Relaxed point defects in GaGe3Nb4Co4 (P-43m)

Each is one defect in a periodic cell, named by the atoms that it adds and removes. Nearby atoms may have rearranged, and its site needn't be the most stable one. Unless it was free, the lattice is the bulk crystal's, which may come from another functional.

One Nb vacancy (Co16Ga4Ge12Nb15, net moment 3 μB), relaxed in r2SCAN:
47
Lattice="5.6793 -5.6793 -5.6793 5.6793 5.6793 -5.6793 5.6793 5.6793 5.6793" pbc="T T T"
Ge 8.519 0 -8.519
Co 9.909 1.396 -7.076
Nb 5.69 -2.772 -5.669
Nb 8.451 -0.011 -5.669
Ge 8.519 2.84 -5.679
Nb 11.369 2.772 -5.69
Co 7.076 1.45 -4.283
Co 9.962 4.23 -4.283
Co 4.283 4.283 -4.23
Nb 5.69 -0.011 -2.907
Nb 11.348 5.69 -2.907
Nb 2.84 -2.84 -2.84
Ge 5.617 -2.84 -2.84
Ge 2.84 0 -2.84
Ge 8.519 0.062 -2.84
Nb 2.84 2.84 -2.84
Ge 5.679 2.84 -2.84
Nb 8.519 2.84 -2.84
Ge 11.359 2.84 -2.84
Ge 8.519 5.617 -2.84
Nb 5.69 5.69 -2.772
Co 7.306 -1.627 -1.627
Co 9.732 7.306 -1.627
Co 1.45 -1.396 -1.396
Co 4.283 1.396 -1.45
Co 9.962 1.45 -1.396
Co 7.076 4.23 -1.396
Co 12.755 4.283 -1.45
Ga 5.75 -0.07 -0.07
Ge 2.84 2.84 -0.062
Ga 11.288 5.75 -0.07
Nb 2.907 0.011 0.011
Nb 8.587 -0.011 -0.011
Nb 5.669 2.772 0.011
Ge 8.519 2.84 0
Nb 8.451 5.69 -0.011
Nb 11.348 8.587 -0.011
Ga 0.07 0.07 0.07
Ga 5.609 5.609 0.07
Ge 8.519 8.519 0.062
Co 7.129 1.396 1.396
Co 9.909 4.283 1.396
Co 7.076 7.076 1.45
Co 1.627 1.627 1.627
Co 4.053 4.053 1.627
Ge 5.742 2.84 2.84
Nb 5.669 5.669 2.907

One Co vacancy (Co15Ga4Ge12Nb16), relaxed in r2SCAN:
47
Lattice="5.6793 -5.6793 -5.6793 5.6793 5.6793 -5.6793 5.6793 5.6793 5.6793" pbc="T T T"
Ge 8.532 0.008 -8.511
Co 9.933 1.421 -7.115
Nb 8.511 0.014 -5.668
Nb 5.692 2.817 -5.666
Nb 11.37 2.832 -5.665
Ge 8.527 2.853 -5.672
Nb 5.735 -2.83 -5.624
Co 9.923 4.253 -4.258
Co 7.12 1.434 -4.239
Co 4.289 4.289 -4.229
Ge 5.629 -2.815 -2.815
Ge 2.848 0.008 -2.826
Nb 5.691 0.014 -2.847
Ge 8.532 -0.037 -2.827
Nb 8.525 2.81 -2.834
Ge 11.366 2.848 -2.826
Ge 5.687 2.853 -2.832
Ge 8.544 5.629 -2.815
Nb 5.735 5.735 -2.83
Nb 11.373 5.691 -2.847
Co 7.122 -1.464 -1.464
Co 9.894 7.122 -1.464
Co 1.45 -1.391 -1.391
Co 4.243 1.421 -1.426
Co 9.968 1.45 -1.391
Co 12.78 4.243 -1.426
Co 7.1 4.253 -1.436
Ge 2.865 2.865 -0.051
Ga 5.682 -0.011 -0.011
Nb 8.496 0.013 0.013
Nb 5.694 2.832 0.012
Ge 8.532 2.848 0.008
Ga 5.668 5.668 0.002
Nb 8.511 5.691 0.014
Ga 11.348 5.682 -0.011
Ge 8.532 8.532 -0.037
Nb 2.85 0.055 0.055
Co 7.113 1.441 1.441
Co 4.215 4.215 1.443
Co 9.933 4.243 1.421
Co 7.12 7.12 1.434
Nb 2.692 2.692 2.692
Nb 8.489 2.846 2.846
Nb 5.692 5.692 2.817
Nb 8.525 8.525 2.81
Ge 5.642 2.852 2.852
Ga 5.614 5.614 5.614

One Ga vacancy (Co16Ga3Ge12Nb16), relaxed in r2SCAN:
47
Lattice="5.6793 -5.6793 -5.6793 5.6793 5.6793 -5.6793 5.6793 5.6793 5.6793" pbc="T T T"
Ge 8.527 0.054 -8.527
Co 7.126 -1.421 -7.126
Co 9.912 1.447 -7.1
Nb 5.679 -2.776 -5.679
Ga 5.679 0 -5.679
Nb 8.519 0 -5.679
Nb 5.679 2.776 -5.679
Nb 11.359 2.84 -5.679
Ge 8.511 2.847 -5.625
Co 4.294 4.294 -4.294
Co 4.233 -1.421 -4.233
Co 7.126 1.421 -4.233
Co 9.938 4.233 -4.233
Nb 2.899 2.899 -2.899
Nb 2.78 -2.78 -2.78
Ge 5.625 -2.847 -2.847
Ge 8.527 -0.054 -2.832
Nb 5.679 0 -2.84
Ge 2.832 0.054 -2.832
Ge 5.733 2.847 -2.847
Nb 8.579 2.78 -2.78
Ge 11.413 2.832 -2.832
Ge 8.511 5.625 -2.847
Nb 5.679 5.679 -2.776
Nb 11.359 5.679 -2.84
Co 1.385 -1.385 -1.385
Co 7.1 -1.447 -1.447
Co 4.258 1.447 -1.447
Co 9.973 1.385 -1.385
Co 7.126 4.233 -1.421
Co 9.912 7.1 -1.447
Ge 2.832 2.832 -0.054
Ge 8.527 8.527 -0.054
Nb 2.904 0 0
Ga 5.679 0 0
Nb 8.455 0 0
Nb 5.679 2.84 0
Ga 5.679 5.679 0
Nb 8.519 5.679 0
Ge 8.527 2.832 0.054
Co 1.385 1.385 1.385
Co 7.1 1.447 1.447
Co 4.233 4.233 1.421
Co 7.126 7.126 1.421
Nb 2.78 2.78 2.78
Ge 5.625 2.847 2.847
Nb 5.679 5.679 2.776

One Ge vacancy (Co16Ga4Ge11Nb16), relaxed in r2SCAN:
47
Lattice="5.6793 -5.6793 -5.6793 5.6793 5.6793 -5.6793 5.6793 5.6793 5.6793" pbc="T T T"
Co 9.954 1.468 -7.148
Ge 8.513 -2.789 -5.671
Ga 5.726 -0.009 -5.671
Nb 8.572 0.053 -5.732
Nb 5.679 2.84 -5.677
Ge 8.525 2.89 -5.687
Nb 11.359 2.84 -5.637
Co 7.121 1.444 -4.253
Co 7.084 -4.211 -4.211
Co 4.275 -1.468 -4.211
Co 9.917 4.253 -4.235
Ge 8.513 -0.008 -2.89
Ge 14.204 5.687 -2.89
Ge 2.846 -0.008 -2.789
Nb 5.679 0.042 -2.84
Nb 11.359 0.003 -2.84
Nb 2.84 2.84 -2.84
Ge 5.679 2.84 -2.84
Nb 8.519 2.84 -2.84
Ge 11.359 2.84 -2.84
Nb 5.679 5.637 -2.84
Ge 8.513 5.687 -2.789
Nb 11.359 5.677 -2.84
Co 7.084 -1.468 -1.468
Co 4.238 1.444 -1.426
Co 9.917 1.426 -1.444
Co 7.121 4.235 -1.426
Co 12.8 4.253 -1.444
Co 9.939 7.104 -1.425
Nb 8.466 -0.053 -0.053
Ga 5.633 -0.009 -0.009
Ga 11.312 0.009 0.009
Nb 5.679 2.84 -0.003
Ge 8.525 2.789 0.008
Nb 11.359 2.84 -0.042
Ga 5.726 5.688 -0.009
Ge 8.513 8.468 -0.008
Nb 2.787 0.053 0.053
Nb 8.572 5.626 0.053
Co 7.099 1.425 1.425
Co 4.26 4.255 1.425
Co 7.121 7.105 1.444
Co 9.917 9.914 1.426
Nb 2.894 2.84 2.84
Ge 5.679 2.84 2.84
Nb 8.465 2.84 2.84
Co 7.099 4.255 4.255
